Relaxed surfaces of Co2ScAl (Fm-3m)

Miller indices refer to the conventional cell with roughly a = 6.0 Å. A slab's termination, or an adsorbate's site, needn't be the most stable one. Unless it was free, the lattice is the bulk crystal's, which may come from another functional.

A (110) slab (6 Al, 12 Co and 6 Sc atoms), relaxed in r2SCAN:
24
Lattice="4.2185 0 0 0 5.911 0 0 0 25.4463" pbc="T T F"
Sc 0 2.955 7.314
Al 0 0 7.514
Co 2.109 1.335 7.451
Co 2.109 4.576 7.452
Co 0 1.523 9.499
Al 2.109 2.955 9.479
Co 0 4.388 9.499
Sc 2.109 0 9.59
Al 0 0 11.669
Co 2.109 1.482 11.666
Sc 0 2.955 11.66
Co 2.109 4.429 11.666
Sc 2.109 0 13.786
Co 0 1.473 13.78
Al 2.109 2.956 13.777
Co 0 4.438 13.78
Co 2.109 1.432 15.947
Sc 0 2.955 15.856
Co 2.109 4.479 15.947
Al 0 0 15.967
Al 2.109 2.956 17.933
Co 0 1.621 17.996
Co 0 4.291 17.995
Sc 2.109 0.001 18.132

A (311) slab (12 Al, 24 Co and 12 Sc atoms, net moment 4 μB), relaxed in r2SCAN:
48
Lattice="7.2619 0 0 -2.3608 8.0597 0 0 0 25.6835" pbc="T T F"
Sc 6.115 1.866 7.468
Co 3.663 1.115 7.991
Co 4.862 5.843 7.95
Al 1.235 0.336 8.401
Al -0.18 4.422 8.544
Co 4.876 3.683 8.838
Co 3.804 7.732 8.782
Sc 2.375 3.047 9.096
Sc 1.341 6.882 9.096
Co -0.012 2.228 9.659
Co -1.162 6.269 9.75
Al 4.818 1.479 10.128
Al 3.664 5.512 10.193
Co 2.422 0.748 10.526
Co 1.191 4.793 10.571
Sc 7.217 0.054 11.076
Sc 6.035 4.027 11.125
Co 3.578 3.319 11.431
Co 2.42 7.34 11.433
Al 1.214 2.595 11.909
Al 0.033 6.638 11.947
Co 6.005 1.855 12.384
Co 4.84 5.896 12.389
Sc 3.582 1.134 12.835
Sc 2.409 5.158 12.849
Co 1.151 0.396 13.295
Co -0.013 4.438 13.299
Al 3.598 7.714 13.736
Al 4.778 3.698 13.774
Co 2.414 2.974 14.252
Co 1.211 7.013 14.251
Sc -0.043 2.266 14.559
Sc -1.226 6.238 14.607
Co 4.8 1.499 15.113
Co 3.57 5.545 15.157
Al 2.327 0.78 15.49
Al 1.174 4.814 15.555
Co 7.153 0.023 15.933
Co 6.004 4.064 16.024
Sc 3.617 3.245 16.587
Sc 2.29 7.471 16.587
Co 1.115 2.61 16.846
Co -0.173 6.62 16.902
Al 6.172 1.87 17.14
Al 4.756 5.956 17.282
Co 1.129 0.449 17.733
Co 2.329 5.178 17.693
Sc -0.123 4.426 18.215

A (331) slab (16 Al, 32 Co and 16 Sc atoms, net moment 2.5 μB), relaxed in r2SCAN:
64
Lattice="4.2185 0 0 0 18.2278 0 0 0 25.844" pbc="T T F"
Sc 2.109 16.689 7.483
Co 0 0.068 7.875
Co 2.109 9.159 7.951
Al 2.109 1.366 8.173
Al 0 10.554 8.202
Co 0 2.695 8.425
Co 2.109 11.851 8.477
Sc 0 13.488 8.625
Sc 2.109 4.304 8.657
Co 0 5.882 9.138
Co 2.109 14.892 9.223
Al 0 16.314 9.535
Al 2.109 7.177 9.556
Co 0 8.558 9.636
Co 2.109 17.669 9.791
Sc 0 0.926 10.236
Sc 2.109 10.062 10.272
Co 2.109 2.41 10.468
Co 0 11.554 10.49
Al 0 3.822 10.762
Al 2.109 12.917 10.825
Co 2.109 5.213 11.114
Co 0 14.33 11.127
Sc 0 6.673 11.539
Sc 2.109 15.783 11.571
Co 2.109 8.103 11.916
Co 0 17.226 11.905
Al 0 9.56 12.248
Al 2.109 0.443 12.254
Co 0 1.89 12.59
Co 2.109 10.996 12.621
Sc 2.109 3.307 12.905
Sc 0 12.426 12.939
Co 0 4.738 13.223
Co 2.109 13.844 13.254
Al 2.109 6.174 13.596
Al 0 15.291 13.59
Co 0 7.63 13.928
Co 2.109 16.736 13.939
Sc 2.109 9.061 14.305
Sc 0 18.178 14.273
Co 2.109 1.404 14.717
Co 0 10.521 14.73
Al 0 2.817 15.019
Al 2.109 11.912 15.082
Co 2.109 4.18 15.354
Co 0 13.323 15.376
Sc 0 5.672 15.572
Sc 2.109 14.808 15.608
Co 0 16.292 16.053
Co 2.109 7.176 16.208
Al 0 8.557 16.288
Al 2.109 17.647 16.309
Co 0 0.841 16.621
Co 2.109 9.851 16.705
Sc 2.109 2.246 17.219
Sc 0 11.43 17.187
Co 0 3.883 17.367
Co 2.109 13.039 17.419
Al 2.109 5.18 17.642
Al 0 14.367 17.671
Co 0 6.574 17.893
Co 2.109 15.665 17.969
Sc 0 17.272 18.361

A (111) slab (6 Al, 12 Co and 6 Sc atoms), relaxed in r2SCAN with the first 8 atoms held:
24
Lattice="4.2185 0 0 0 7.2619 0 0 0 24.3428" pbc="T T F"
Co 2.109 1.158 10.884
Co 0 4.789 10.884
Al 0 2.361 11.742
Al 2.109 5.992 11.742
Co 2.109 3.564 12.601
Co 0 7.195 12.601
Sc 2.109 1.136 13.459
Sc 0 4.766 13.459
Co 2.109 3.608 7.572
Co 0 7.239 7.572
Al 2.109 1.178 8.327
Al 0 4.809 8.327
Co 0 2.421 8.938
Co 2.109 6.052 8.938
Sc 2.109 3.593 10.049
Sc 0 7.224 10.049
Co 0 2.32 14.425
Co 2.109 5.951 14.425
Al 2.109 3.516 15.184
Al 0 7.147 15.184
Co 2.109 1.083 15.962
Co 0 4.714 15.962
Sc 0 2.275 16.959
Sc 2.109 5.906 16.959
